Relaxed point defects in BaSr3B8S16 (P222)

Each is one defect in a periodic cell, named by the atoms that it adds and removes. Nearby atoms may have rearranged, and its site needn't be the most stable one. Unless it was free, the lattice is the bulk crystal's, which may come from another functional.

S in place of one Sr atom (B16Ba2S33Sr5, charge -3, atomic moments summing to 0.6 μB), loosely relaxed in r2SCAN:
56
Lattice="-10.4118 0 0 -5.2059 -10.3848 0 -5.2059 0 10.4111" pbc="T T T"
Ba -15.597 -10.343 0.014
S -11.698 -7.713 1.132
S -6.466 -7.645 1.134
S -3.889 -2.702 1.148
S -9.066 -2.649 1.177
S -9.064 -9.065 2.568
B -12.997 -7.752 2.586
B -10.38 -7.66 2.554
B -7.75 -7.622 2.597
B -5.171 -7.598 2.601
S -14.218 -6.231 2.565
S -9.103 -6.212 2.561
S -11.69 -4.12 2.608
S -6.523 -4.096 2.579
B -12.98 -2.664 2.581
B -10.389 -2.676 2.622
B -5.186 -2.723 2.595
B -7.797 -2.62 2.644
S -11.695 -1.274 2.578
S -14.344 -9.085 2.669
S -6.435 -1.235 2.678
S -11.658 -7.761 4.001
S -6.465 -7.482 3.981
S -3.889 -2.721 4.011
S -9.096 -2.601 4.043
Sr -9.954 -10.376 5.207
Sr -13.014 -5.275 5.212
Sr -7.8 -5.115 5.188
S -12.377 -0.011 5.216
S -14.303 -7.792 6.36
S -9.09 -7.652 6.389
S -11.673 -2.911 6.42
S -6.456 -2.62 6.4
S -11.633 -9.151 7.724
S -9.145 -1.298 7.732
S -16.908 -9.107 7.837
B -13.003 -7.772 7.755
B -18.186 -7.715 7.824
B -15.594 -7.709 7.784
B -10.391 -7.657 7.804
S -16.889 -6.261 7.795
S -11.735 -6.29 7.81
S -14.315 -4.174 7.833
S -9.013 -4.153 7.833
B -12.961 -2.765 7.801
B -10.379 -2.79 7.796
B -15.589 -2.726 7.844
B -7.796 -2.627 7.815
S -14.274 -1.321 7.832
S -14.27 -7.744 9.226
S -9.099 -7.676 9.254
S -11.677 -2.741 9.264
S -6.496 -2.668 9.268
Sr -18.168 -5.195 10.405
Sr -13.016 -5.199 10.398
Ba -10.395 -0.009 10.369

S in place of one B atom (B15Ba2S33Sr6, charge +3), relaxed in r2SCAN:
56
Lattice="-10.4118 0 0 -5.2059 -10.3848 0 -5.2059 0 10.4111" pbc="T T T"
Sr -7.874 -5.256 0.002
Ba -5.332 -10.366 0.127
Sr -13.023 -5.188 0.078
S -11.693 -7.7 1.22
S -6.51 -7.681 1.228
S -3.873 -2.604 1.251
S -9.131 -2.702 1.382
B -7.516 -2.65 2.238
S -6.447 -4.082 2.545
B -5.191 -7.674 2.65
S -14.281 -6.28 2.634
S -6.496 -1.201 2.602
S -9.113 -9.161 2.694
S -14.314 -9.144 2.655
B -12.993 -7.743 2.651
B -10.399 -7.694 2.664
B -7.802 -7.744 2.674
S -9.083 -6.286 2.664
S -11.759 -4.072 2.661
B -13.008 -2.592 2.706
B -5.128 -2.646 2.685
B -10.455 -2.691 2.845
S -11.685 -1.205 2.764
S -11.706 -7.754 4.093
S -6.484 -7.718 4.092
S -3.908 -2.596 4.143
S -9.43 -2.732 4.482
Sr -10.504 -10.378 5.167
Sr -15.562 -10.207 5.169
Sr -13.018 -5.209 5.194
Sr -7.758 -5.225 5.213
S -11.115 -2.678 5.779
S -9.145 -7.836 6.331
S -6.554 -2.637 6.322
S -14.298 -7.705 6.352
B -10.211 -2.656 7.523
S -13.018 -2.639 7.512
S -16.867 -8.982 7.733
S -9.063 -1.14 7.693
S -11.686 -9.166 7.755
B -8.096 -8.192 7.764
B -12.995 -7.755 7.768
B -10.465 -7.683 7.779
B -15.547 -7.51 7.801
S -11.727 -6.271 7.797
S -14.86 -4.552 7.826
S -9.03 -4.108 7.767
B -5.424 -2.87 7.839
B -7.824 -2.589 7.766
S -16.529 -5.871 7.872
S -14.561 -1.392 7.862
S -11.572 -2.71 8.946
S -9.111 -7.773 9.204
S -14.267 -7.723 9.219
S -6.645 -2.649 9.279
Ba -15.561 -10.316 10.408

S in place of one B atom (B15Ba2S33Sr6, charge +1), loosely relaxed in r2SCAN:
56
Lattice="-10.4118 0 0 -5.2059 -10.3848 0 -5.2059 0 10.4111" pbc="T T T"
Ba -5.287 -10.359 0.013
Sr -7.792 -5.279 0.061
S -11.722 -7.718 1.173
S -6.513 -7.735 1.209
S -9.092 -2.672 1.206
S -3.819 -2.633 1.278
S -9.136 -9.174 2.628
B -13.013 -7.758 2.613
B -7.808 -7.784 2.642
B -10.417 -7.7 2.603
B -5.203 -7.721 2.638
S -14.308 -6.308 2.605
S -9.085 -6.314 2.613
S -6.497 -4.081 2.625
B -7.791 -2.635 2.637
S -6.487 -1.228 2.618
S -14.318 -9.175 2.651
S -11.714 -4.078 2.673
B -10.391 -2.679 2.666
B -5.174 -2.675 2.657
B -12.984 -2.607 2.731
S -11.664 -1.209 2.747
S -11.716 -7.717 4.042
S -6.503 -7.795 4.069
S -9.095 -2.638 4.088
S -3.907 -2.608 4.133
Sr -10.553 -10.3 5.052
Sr -7.771 -5.261 5.132
Sr -15.558 -10.343 5.206
Sr -13.044 -5.226 5.167
S -6.507 -2.662 6.243
S -9.143 -7.766 6.304
S -14.363 -7.739 6.314
S -11.63 -2.644 6.479
S -4.277 -0.922 7.556
S -16.946 -9.205 7.734
S -11.748 -9.159 7.71
B -13.052 -7.754 7.738
B -7.855 -7.789 7.738
B -10.447 -7.708 7.732
S -8.971 -4.185 7.657
B -7.781 -2.662 7.681
B -5.313 -2.524 7.706
S -9.1 -1.271 7.743
B -15.649 -7.726 7.762
S -16.949 -6.329 7.773
S -11.772 -6.297 7.754
S -14.305 -3.887 7.896
B -10.242 -2.822 7.897
S -12.949 -2.315 8.06
S -14.339 -7.72 9.184
S -9.144 -7.729 9.172
S -6.542 -2.644 9.161
S -11.18 -3.098 9.527
Sr -7.862 -5.196 10.404
Ba -10.398 -0.037 10.383

S in place of one B atom (B15Ba2S33Sr6, charge +4, atomic moments summing to 0.7 μB), loosely relaxed in r2SCAN:
56
Lattice="-10.4118 0 0 -5.2059 -10.3848 0 -5.2059 0 10.4111" pbc="T T T"
Sr -7.874 -5.275 0.025
Sr -12.985 -5.194 0.115
Ba -5.344 -10.313 0.183
S -3.866 -2.612 1.247
S -11.712 -7.741 1.258
S -6.527 -7.665 1.281
S -9.127 -2.684 1.323
B -7.513 -2.653 2.186
S -6.461 -4.088 2.517
S -14.286 -6.308 2.641
S -11.743 -4.081 2.648
S -6.5 -1.214 2.589
S -14.338 -9.164 2.734
S -9.123 -9.184 2.733
B -13.006 -7.776 2.694
B -7.819 -7.764 2.719
B -10.417 -7.728 2.695
B -5.206 -7.687 2.695
S -9.11 -6.313 2.674
B -5.135 -2.657 2.669
B -13.013 -2.612 2.707
B -10.438 -2.694 2.782
S -11.688 -1.226 2.781
S -11.717 -7.767 4.127
S -6.498 -7.719 4.136
S -3.924 -2.632 4.134
S -9.368 -2.728 4.398
Sr -10.589 -10.377 5.201
Sr -15.682 -10.26 5.225
Sr -13.05 -5.257 5.183
Sr -7.785 -5.256 5.221
S -10.954 -3.058 5.659
S -6.551 -2.683 6.344
S -9.141 -7.854 6.368
S -14.278 -7.746 6.385
S -12.927 -1.81 7.098
B -10.227 -2.818 7.411
S -9.131 -1.252 7.651
S -11.693 -9.156 7.807
S -16.844 -8.906 7.804
B -8.094 -8.168 7.806
B -12.984 -7.757 7.807
B -10.458 -7.679 7.814
B -15.502 -7.48 7.836
S -11.717 -6.266 7.815
B -5.374 -2.853 7.84
B -7.82 -2.635 7.801
S -16.413 -5.8 7.866
S -14.781 -4.49 7.852
S -9.01 -4.172 7.882
S -14.648 -1.295 7.972
S -11.767 -2.679 8.567
S -9.108 -7.741 9.24
S -14.25 -7.717 9.265
S -6.603 -2.611 9.274
Ba -15.533 -10.332 10.385

S in place of one B atom (B15Ba2S33Sr6, charge +2, atomic moments summing to 0.7 μB), relaxed in r2SCAN:
56
Lattice="-10.4118 0 0 -5.2059 -10.3848 0 -5.2059 0 10.4111" pbc="T T T"
Ba -10.408 -10.359 0.039
Ba -5.348 -10.356 0.133
Sr -12.989 -5.178 0.125
Sr -7.847 -5.203 0.062
S -11.702 -7.707 1.234
S -9.102 -2.641 1.176
S -3.863 -2.634 1.233
S -6.511 -7.67 1.253
S -6.491 -4.077 2.582
B -10.384 -2.657 2.648
B -5.179 -2.667 2.645
B -7.762 -2.621 2.575
S -6.47 -1.207 2.626
S -14.319 -9.15 2.681
S -9.113 -9.168 2.699
B -7.801 -7.753 2.697
B -13 -7.75 2.669
B -10.401 -7.707 2.673
B -5.197 -7.682 2.678
S -14.284 -6.288 2.656
S -9.089 -6.299 2.673
S -11.704 -4.061 2.652
B -12.994 -2.608 2.689
S -11.685 -1.205 2.741
S -9.031 -2.59 4.026
S -11.706 -7.756 4.106
S -6.488 -7.746 4.122
S -3.902 -2.623 4.114
Sr -5.333 -0.03 5.13
Sr -15.525 -10.346 5.158
Sr -13.011 -5.197 5.192
Sr -7.788 -5.175 5.163
S -11.117 -2.843 5.906
S -9.146 -7.843 6.337
S -6.603 -2.64 6.334
S -14.286 -7.732 6.363
S -12.954 -2.411 7.34
B -10.274 -2.733 7.611
S -16.859 -8.966 7.742
S -11.691 -9.168 7.766
B -8.094 -8.194 7.764
B -12.994 -7.76 7.791
B -10.465 -7.689 7.785
B -15.525 -7.505 7.81
S -11.728 -6.279 7.815
S -14.838 -4.526 7.788
S -9.043 -4.145 7.849
B -5.414 -2.852 7.812
B -7.851 -2.613 7.801
S -9.125 -1.195 7.757
S -16.483 -5.845 7.86
S -14.63 -1.332 7.883
S -11.706 -2.682 8.967
S -9.101 -7.766 9.207
S -14.266 -7.718 9.245
S -6.621 -2.654 9.275

Ba in place of one S atom (B16Ba3S31Sr6, charge +2), relaxed in r2SCAN:
56
Lattice="-10.4118 0 0 -5.2059 -10.3848 0 -5.2059 0 10.4111" pbc="T T T"
Sr -12.741 -5.142 0.002
Sr -5.629 -5.123 0.034
Ba -5.171 -0.052 0
S -11.669 -7.734 1.177
S -6.655 -7.743 1.188
S -9.157 -2.8 1.164
S -3.963 -2.773 1.172
S -14.352 -6.297 2.516
S -14.382 -9.159 2.593
B -13.067 -7.769 2.579
B -5.264 -7.723 2.601
S -11.77 -4.14 2.637
B -13.06 -2.684 2.63
B -10.447 -2.727 2.605
B -7.877 -2.686 2.603
S -11.757 -1.275 2.59
S -6.548 -1.276 2.614
S -9.175 -9.202 2.727
B -7.876 -7.78 2.722
B -10.453 -7.743 2.728
S -6.584 -4.142 2.682
B -5.27 -2.728 2.661
S -9.158 -6.332 2.819
S -9.166 -2.656 4.041
S -11.826 -7.787 4.056
S -6.516 -7.777 4.066
S -3.951 -2.636 4.052
Sr -13.066 -5.194 5.172
Sr -10.527 -0.077 5.158
Sr -5.36 -0.005 5.227
Sr -7.836 -5.217 5.31
S -14.385 -7.823 6.058
S -11.743 -2.67 6.319
S -6.625 -2.621 6.316
S -9.201 -7.76 6.503
B -15.372 -7.808 7.665
B -13.427 -7.836 7.682
S -14.391 -4.048 7.659
B -13.091 -2.618 7.699
B -5.28 -2.647 7.693
S -14.387 -1.197 7.664
S -9.194 -1.224 7.734
S -16.838 -9.162 7.82
S -11.942 -9.151 7.845
B -10.491 -2.664 7.78
B -7.876 -2.609 7.787
B -18.2 -7.762 7.88
B -10.605 -7.711 7.882
S -16.774 -6.362 7.879
S -12.047 -6.353 7.907
S -9.172 -4.102 7.882
S -11.839 -2.623 9.184
S -6.541 -2.634 9.179
S -9.184 -7.637 9.308
Ba -14.386 -5.954 10.146
Ba -15.594 -0.047 10.379

Ba in place of one S atom (B16Ba3S31Sr6, charge +4), relaxed in r2SCAN:
56
Lattice="-10.4118 0 0 -5.2059 -10.3848 0 -5.2059 0 10.4111" pbc="T T T"
Sr -12.798 -5.142 0.045
Ba -5.302 -0.142 0.043
Sr -5.597 -5.139 0.087
S -3.959 -2.776 1.148
S -11.647 -7.705 1.153
S -6.671 -7.725 1.165
S -9.121 -2.664 1.175
S -14.375 -9.177 2.542
B -13.058 -7.79 2.542
S -14.346 -6.313 2.499
B -5.26 -7.743 2.566
S -11.711 -4.138 2.571
S -6.6 -4.147 2.646
B -5.253 -2.758 2.642
B -13.046 -2.704 2.594
B -10.438 -2.685 2.596
B -7.854 -2.657 2.623
S -11.774 -1.272 2.6
S -9.159 -9.218 2.667
B -10.446 -7.77 2.717
B -7.864 -7.796 2.713
S -6.513 -1.286 2.659
S -9.156 -6.366 2.864
S -11.841 -7.852 4.033
S -9.161 -2.666 4.038
S -3.925 -2.711 4.023
S -6.48 -7.808 4.05
Sr -13.02 -5.187 5.056
Sr -10.429 -0.171 5.087
Sr -5.172 -0.113 5.116
Sr -7.843 -5.139 5.235
S -11.7 -2.704 6.312
S -6.632 -2.603 6.323
S -14.361 -7.928 6.418
S -9.156 -7.698 6.411
B -15.93 -7.793 7.391
B -12.801 -7.826 7.405
S -14.377 -4.114 7.543
S -17.019 -9.191 7.694
S -11.687 -9.197 7.67
B -13.076 -2.68 7.659
B -5.26 -2.697 7.656
S -14.366 -1.254 7.669
B -10.421 -7.69 7.834
B -7.904 -7.736 7.849
S -16.898 -6.314 7.802
S -11.858 -6.323 7.796
B -10.476 -2.727 7.798
B -7.858 -2.652 7.813
S -9.191 -1.269 7.807
S -9.144 -4.149 7.889
S -11.863 -2.734 9.178
S -6.48 -2.733 9.182
S -9.163 -7.674 9.3
Ba -14.426 -5.512 10.34
Ba -5.266 -0.087 10.397

Ba in place of one S atom (B16Ba3S31Sr6, charge -2), loosely relaxed in r2SCAN:
56
Lattice="-10.4118 0 0 -5.2059 -10.3848 0 -5.2059 0 10.4111" pbc="T T T"
Sr -12.958 -5.145 0.027
Ba -5.253 -0.003 -0.001
Sr -8.106 -5.243 0.124
S -6.664 -7.752 1.192
S -11.76 -7.727 1.24
S -9.122 -2.596 1.216
S -3.895 -2.627 1.211
S -14.387 -6.313 2.522
S -14.422 -9.182 2.618
B -13.101 -7.775 2.633
B -5.309 -7.722 2.58
S -6.548 -4.029 2.6
B -7.818 -2.555 2.647
B -5.214 -2.62 2.648
S -9.235 -9.182 2.743
B -7.9 -7.786 2.694
B -10.51 -7.71 2.718
S -9.17 -6.307 2.73
S -11.758 -4.044 2.655
B -13.02 -2.568 2.657
B -10.424 -2.63 2.66
S -11.7 -1.162 2.651
S -6.493 -1.156 2.703
S -6.543 -7.755 4.068
S -11.845 -7.743 4.116
S -9.108 -2.583 4.094
S -3.918 -2.563 4.088
Sr -13.374 -5.266 5.096
Sr -15.657 -10.38 5.199
Sr -7.73 -5.144 5.162
Sr -10.354 -10.273 5.449
S -14.483 -7.78 6.271
S -9.046 -7.759 6.283
S -11.584 -2.849 6.315
S -6.364 -2.51 6.33
S -16.946 -9.207 7.745
B -7.782 -7.735 7.748
B -13.22 -7.501 7.715
Ba -10.919 -5.821 7.712
S -9.103 -1.157 7.74
S -11.884 -8.886 7.75
B -10.041 -8.6 7.772
B -15.688 -7.719 7.752
S -16.959 -6.269 7.756
S -14.256 -4.157 7.788
S -8.764 -3.97 7.77
B -12.89 -2.774 7.76
B -10.274 -2.701 7.753
B -15.468 -2.631 7.775
B -7.634 -2.445 7.762
S -14.078 -1.286 7.765
S -14.454 -7.696 9.216
S -9.028 -7.673 9.226
S -11.573 -2.891 9.199
S -6.376 -2.56 9.208
Ba -10.337 -10.27 10.218

Ba in place of one S atom (B16Ba3S31Sr6, charge +3, atomic moments summing to 0.4 μB), loosely relaxed in r2SCAN:
56
Lattice="-10.4118 0 0 -5.2059 -10.3848 0 -5.2059 0 10.4111" pbc="T T T"
Sr -12.72 -5.109 0.024
Sr -5.617 -5.105 0.067
S -9.142 -2.835 1.145
S -6.644 -7.754 1.158
S -11.662 -7.728 1.157
S -3.951 -2.767 1.156
S -14.34 -6.305 2.498
S -14.368 -9.165 2.582
B -13.053 -7.777 2.564
B -5.252 -7.733 2.578
S -11.756 -4.148 2.628
B -13.045 -2.69 2.614
B -10.434 -2.741 2.585
B -7.865 -2.702 2.586
B -5.26 -2.739 2.644
S -11.742 -1.286 2.57
S -6.543 -1.29 2.589
S -9.158 -9.202 2.677
B -7.857 -7.785 2.698
B -10.442 -7.749 2.708
S -6.572 -4.153 2.675
S -9.144 -6.342 2.798
S -11.819 -7.805 4.043
S -6.491 -7.781 4.049
S -9.156 -2.662 4.019
S -3.937 -2.649 4.032
Sr -13.085 -5.187 5.114
Sr -10.487 -0.122 5.115
Sr -5.263 -0.069 5.131
Sr -7.862 -5.175 5.26
S -14.38 -7.86 6.319
S -11.725 -2.695 6.297
S -6.62 -2.617 6.297
S -9.171 -7.738 6.443
B -12.928 -7.855 7.458
B -15.757 -7.808 7.572
S -14.382 -4.078 7.618
S -14.375 -1.224 7.639
S -11.74 -9.209 7.746
B -5.272 -2.667 7.665
B -13.081 -2.645 7.669
S -9.196 -1.235 7.732
S -16.975 -9.202 7.763
S -16.889 -6.336 7.828
S -11.895 -6.348 7.823
B -10.483 -2.69 7.769
B -7.866 -2.614 7.773
B -7.865 -7.76 7.863
B -10.458 -7.712 7.862
S -9.153 -4.113 7.878
S -11.843 -2.661 9.165
S -6.522 -2.646 9.158
S -9.163 -7.659 9.311
Ba -14.38 -5.929 10.14
Ba -15.55 -0.108 10.396
Ba -10.413 -0.08 10.394

Ba in place of one S atom (B16Ba3S31Sr6, charge +1, atomic moments summing to 0.4 μB), loosely relaxed in r2SCAN:
56
Lattice="-10.4118 0 0 -5.2059 -10.3848 0 -5.2059 0 10.4111" pbc="T T T"
Ba -5.205 -0.063 0.002
S -11.699 -7.767 1.218
S -6.641 -7.785 1.232
S -3.965 -2.759 1.186
S -9.15 -2.717 1.192
S -14.383 -9.214 2.621
B -13.07 -7.815 2.612
B -5.27 -7.775 2.631
S -14.358 -6.348 2.551
S -11.764 -4.122 2.614
B -13.065 -2.677 2.633
B -10.452 -2.7 2.622
B -7.871 -2.665 2.63
S -11.765 -1.257 2.623
S -6.539 -1.264 2.648
S -9.18 -9.23 2.733
B -10.464 -7.771 2.741
B -7.876 -7.81 2.74
S -6.589 -4.131 2.668
B -5.265 -2.729 2.665
S -9.161 -6.366 2.845
S -11.821 -7.813 4.09
S -6.529 -7.807 4.101
S -9.169 -2.658 4.062
S -3.951 -2.652 4.064
Sr -13.04 -5.204 5.148
Sr -10.545 -10.383 5.248
Sr -10.499 -0.06 5.185
Sr -7.812 -5.221 5.304
S -14.385 -7.804 6.044
S -11.737 -2.644 6.3
S -6.624 -2.593 6.297
S -9.192 -7.765 6.467
S -14.386 -4.026 7.59
B -15.355 -7.775 7.669
B -13.432 -7.801 7.684
B -13.084 -2.604 7.68
B -5.277 -2.632 7.672
S -14.382 -1.178 7.679
S -16.809 -9.154 7.824
S -11.963 -9.149 7.841
B -18.187 -7.764 7.84
B -10.61 -7.72 7.844
S -16.793 -6.357 7.827
S -12.025 -6.351 7.847
S -9.164 -4.091 7.833
B -10.488 -2.663 7.768
B -7.873 -2.607 7.775
S -9.19 -1.217 7.756
S -6.532 -2.657 9.16
S -11.835 -2.645 9.166
S -9.184 -7.681 9.266
Ba -14.402 -5.685 10.211
Sr -17.972 -5.215 10.375
Sr -10.839 -5.215 10.408
Ba -5.24 -0.034 10.372

Ba in place of one S atom (B16Ba3S31Sr6, charge -1, atomic moments summing to 0.3 μB), loosely relaxed in r2SCAN:
56
Lattice="-10.4118 0 0 -5.2059 -10.3848 0 -5.2059 0 10.4111" pbc="T T T"
Ba -10.461 -10.381 0
Sr -12.955 -5.156 0.031
Sr -8.087 -5.249 0.115
S -11.759 -7.719 1.245
S -6.65 -7.746 1.196
S -9.122 -2.601 1.221
S -3.893 -2.62 1.213
S -14.383 -6.308 2.526
S -14.414 -9.172 2.622
B -13.095 -7.768 2.639
B -5.301 -7.715 2.584
S -6.543 -4.029 2.602
B -5.215 -2.62 2.644
S -11.7 -1.167 2.65
S -9.227 -9.173 2.738
B -7.893 -7.783 2.685
B -10.501 -7.702 2.714
S -9.164 -6.305 2.722
S -11.757 -4.041 2.661
B -13.021 -2.566 2.658
B -10.425 -2.633 2.661
B -7.817 -2.561 2.651
S -6.498 -1.161 2.703
S -6.542 -7.755 4.062
S -11.832 -7.738 4.114
S -9.111 -2.589 4.091
S -3.921 -2.564 4.083
Sr -13.367 -5.267 5.106
Sr -15.654 -10.377 5.2
Sr -7.734 -5.15 5.159
Sr -10.366 -10.281 5.436
S -14.486 -7.777 6.266
S -9.053 -7.786 6.288
S -11.58 -2.842 6.321
S -6.363 -2.511 6.335
S -16.946 -9.212 7.743
S -11.89 -8.894 7.749
B -7.786 -7.758 7.744
B -13.226 -7.491 7.711
Ba -10.927 -5.816 7.72
S -9.097 -1.156 7.741
B -10.062 -8.596 7.767
B -15.687 -7.723 7.75
S -16.967 -6.287 7.759
S -14.263 -4.146 7.79
S -8.77 -3.96 7.775
B -12.888 -2.769 7.763
B -10.271 -2.701 7.756
B -15.465 -2.621 7.777
B -7.633 -2.439 7.763
S -14.073 -1.277 7.765
S -14.456 -7.695 9.215
S -9.039 -7.708 9.212
S -11.573 -2.877 9.198
S -6.381 -2.564 9.208
Ba -10.363 -10.273 10.228

Sr in place of one S atom (B16Ba2S31Sr7, charge +2), loosely relaxed in r2SCAN:
56
Lattice="-10.4118 0 0 -5.2059 -10.3848 0 -5.2059 0 10.4111" pbc="T T T"
Sr -7.873 -5.164 0.009
Ba -5.346 -0.085 0.027
S -3.96 -2.701 1.236
S -9.15 -2.636 1.204
S -11.746 -7.728 1.258
S -6.604 -7.72 1.274
S -11.787 -4.139 2.549
B -13.075 -7.79 2.639
B -5.244 -7.739 2.624
S -14.347 -6.33 2.578
S -6.586 -4.133 2.583
B -10.483 -2.717 2.593
B -7.862 -2.668 2.641
S -14.384 -9.206 2.666
S -9.178 -9.161 2.742
B -7.859 -7.766 2.736
B -10.47 -7.722 2.706
S -9.144 -6.294 2.741
B -13.097 -2.705 2.681
B -5.247 -2.743 2.676
S -11.781 -1.279 2.679
S -6.543 -1.277 2.736
S -11.839 -7.795 4.141
S -6.467 -7.779 4.149
S -3.967 -2.818 4.117
S -9.189 -2.732 4.084
Sr -10.822 -5.146 5.161
Sr -7.504 -5.139 5.2
Sr -10.504 -0.136 5.171
Sr -5.221 -0.07 5.233
Sr -14.349 -6.05 5.563
S -9.163 -7.699 6.252
S -11.822 -2.62 6.308
S -6.538 -2.596 6.319
S -11.925 -9.138 7.648
S -16.777 -9.144 7.66
B -7.749 -7.759 7.657
B -10.575 -7.71 7.673
S -16.748 -6.34 7.712
S -12.01 -6.325 7.684
S -9.159 -4.113 7.667
B -10.489 -2.678 7.719
B -7.876 -2.608 7.709
S -9.201 -1.228 7.714
S -14.382 -4.073 7.82
B -5.28 -2.669 7.792
B -13.089 -2.637 7.77
S -14.386 -1.219 7.786
B -15.334 -7.775 7.889
B -13.395 -7.803 7.865
S -9.152 -7.719 9.05
S -11.763 -2.716 9.168
S -6.627 -2.67 9.179
S -14.34 -7.787 9.5
Sr -7.862 -5.208 10.338
Ba -10.573 -10.381 10.36

Sr in place of one S atom (B16Ba2S31Sr7, charge +4), relaxed in r2SCAN:
56
Lattice="-10.4118 0 0 -5.2059 -10.3848 0 -5.2059 0 10.4111" pbc="T T T"
Sr -9.749 -5.163 0.012
Sr -2.626 -5.203 0.031
Ba -5.208 -0.074 0.038
Sr -5.864 -5.143 0.124
S -11.649 -7.677 1.116
S -6.583 -7.829 1.162
S -3.97 -2.775 1.159
S -9.038 -2.643 1.198
B -13.027 -7.763 2.547
S -14.359 -6.321 2.512
S -11.686 -4.145 2.51
S -14.303 -9.191 2.589
B -7.818 -7.825 2.645
B -5.226 -7.792 2.581
B -10.41 -7.722 2.647
S -9.071 -6.339 2.649
B -13.016 -2.693 2.562
B -10.404 -2.684 2.589
S -11.734 -1.273 2.571
S -9.159 -9.199 2.674
B -5.215 -2.722 2.686
B -7.803 -2.649 2.681
S -6.485 -1.257 2.681
S -6.54 -4.117 2.754
S -11.77 -7.767 4.007
S -6.487 -7.828 4.04
S -3.854 -2.664 4.03
S -9.155 -2.664 4.054
Sr -13.035 -5.176 5.062
Sr -10.428 -0.149 5.092
Sr -5.192 -0.095 5.135
Sr -7.91 -5.204 5.208
S -11.708 -2.689 6.323
S -6.591 -2.71 6.346
S -14.381 -7.889 6.408
S -9.164 -7.76 6.397
B -15.946 -7.793 7.396
B -12.819 -7.828 7.404
S -17.012 -9.208 7.707
S -11.732 -9.223 7.687
S -14.316 -4.163 7.678
B -5.24 -2.767 7.698
B -13.054 -2.67 7.703
S -14.39 -1.294 7.667
B -7.919 -7.766 7.845
B -10.443 -7.725 7.812
S -16.935 -6.325 7.801
S -11.837 -6.345 7.76
B -10.457 -2.7 7.789
B -7.844 -2.717 7.809
S -9.127 -1.285 7.78
S -9.177 -4.167 7.878
S -6.48 -2.803 9.222
S -11.813 -2.64 9.183
S -9.192 -7.704 9.281
Ba -15.599 -0.105 10.401

Sr in place of one S atom (B16Ba2S31Sr7, charge -2), loosely relaxed in r2SCAN:
56
Lattice="-10.4118 0 0 -5.2059 -10.3848 0 -5.2059 0 10.4111" pbc="T T T"
Sr -12.958 -5.153 0.037
Sr -8.124 -5.256 0.109
S -6.653 -7.758 1.187
S -11.759 -7.738 1.234
S -9.139 -2.614 1.217
S -3.909 -2.636 1.208
S -14.386 -6.324 2.524
S -14.418 -9.194 2.619
B -13.097 -7.784 2.632
B -5.305 -7.734 2.58
S -6.56 -4.041 2.596
B -7.832 -2.568 2.648
B -5.228 -2.629 2.644
S -9.231 -9.198 2.731
B -7.896 -7.798 2.685
B -10.506 -7.725 2.71
S -9.169 -6.321 2.725
S -11.771 -4.053 2.654
B -10.439 -2.639 2.664
B -2.623 -2.575 2.657
S -11.711 -1.168 2.66
S -6.508 -1.166 2.7
S -11.839 -7.756 4.113
S -6.543 -7.765 4.066
S -9.123 -2.595 4.098
S -3.935 -2.573 4.088
Sr -13.37 -5.269 5.109
Sr -7.726 -5.15 5.153
Sr -10.438 -0.001 5.206
Sr -10.347 -10.291 5.451
S -14.448 -7.76 6.294
S -9.074 -7.718 6.29
S -11.626 -2.987 6.324
S -6.416 -2.532 6.326
S -16.961 -9.192 7.727
S -11.868 -8.858 7.748
B -7.787 -7.708 7.745
B -13.165 -7.424 7.729
Sr -10.857 -5.897 7.73
S -9.178 -1.238 7.739
B -10.04 -8.599 7.767
B -15.678 -7.717 7.752
S -16.951 -6.261 7.764
S -14.338 -4.209 7.789
S -8.813 -4.062 7.767
B -12.941 -2.872 7.764
B -10.323 -2.8 7.756
B -15.517 -2.675 7.774
B -7.689 -2.503 7.76
S -14.097 -1.353 7.765
S -14.433 -7.695 9.205
S -9.048 -7.654 9.217
S -11.612 -3.009 9.202
S -6.431 -2.58 9.208
Ba -10.344 -10.289 10.208
Ba -10.479 -0.026 10.387

Sr in place of one S atom (B16Ba2S31Sr7, charge +3, atomic moments summing to 0.4 μB), loosely relaxed in r2SCAN:
56
Lattice="-10.4118 0 0 -5.2059 -10.3848 0 -5.2059 0 10.4111" pbc="T T T"
Sr -7.917 -5.157 0.045
Ba -5.312 -0.09 0.049
Ba -0.092 -0.029 0.019
S -3.956 -2.69 1.246
S -9.152 -2.648 1.215
S -11.731 -7.724 1.251
S -6.618 -7.741 1.259
S -11.789 -4.145 2.543
B -13.071 -7.784 2.63
B -5.244 -7.743 2.611
S -14.352 -6.332 2.555
S -6.58 -4.141 2.565
B -10.484 -2.725 2.603
B -7.857 -2.676 2.641
S -14.376 -9.2 2.673
S -9.175 -9.156 2.74
B -7.853 -7.767 2.734
B -10.471 -7.72 2.708
S -9.141 -6.294 2.729
B -5.248 -2.752 2.673
B -13.093 -2.715 2.688
S -11.783 -1.287 2.696
S -6.54 -1.284 2.729
S -11.845 -7.786 4.144
S -6.454 -7.767 4.145
S -3.97 -2.853 4.125
S -9.182 -2.724 4.088
Sr -10.798 -5.119 5.123
Sr -7.521 -5.105 5.153
Sr -10.496 -0.137 5.161
Sr -5.167 -0.122 5.183
Sr -14.357 -5.964 5.501
S -9.165 -7.693 6.207
S -11.835 -2.632 6.316
S -6.54 -2.593 6.324
B -10.464 -7.701 7.648
B -7.859 -7.749 7.639
S -16.937 -9.169 7.691
S -11.769 -9.173 7.691
S -16.896 -6.307 7.743
S -11.883 -6.309 7.734
S -9.158 -4.109 7.669
B -10.497 -2.684 7.725
B -7.883 -2.601 7.71
S -9.216 -1.222 7.715
S -14.391 -4.092 7.84
B -5.289 -2.673 7.801
B -13.094 -2.648 7.786
S -14.391 -1.23 7.797
B -15.749 -7.764 7.956
B -12.953 -7.812 8.004
S -9.162 -7.715 9.064
S -14.362 -7.801 9.196
S -11.764 -2.72 9.181
S -6.637 -2.655 9.184
Sr -7.91 -5.167 10.371
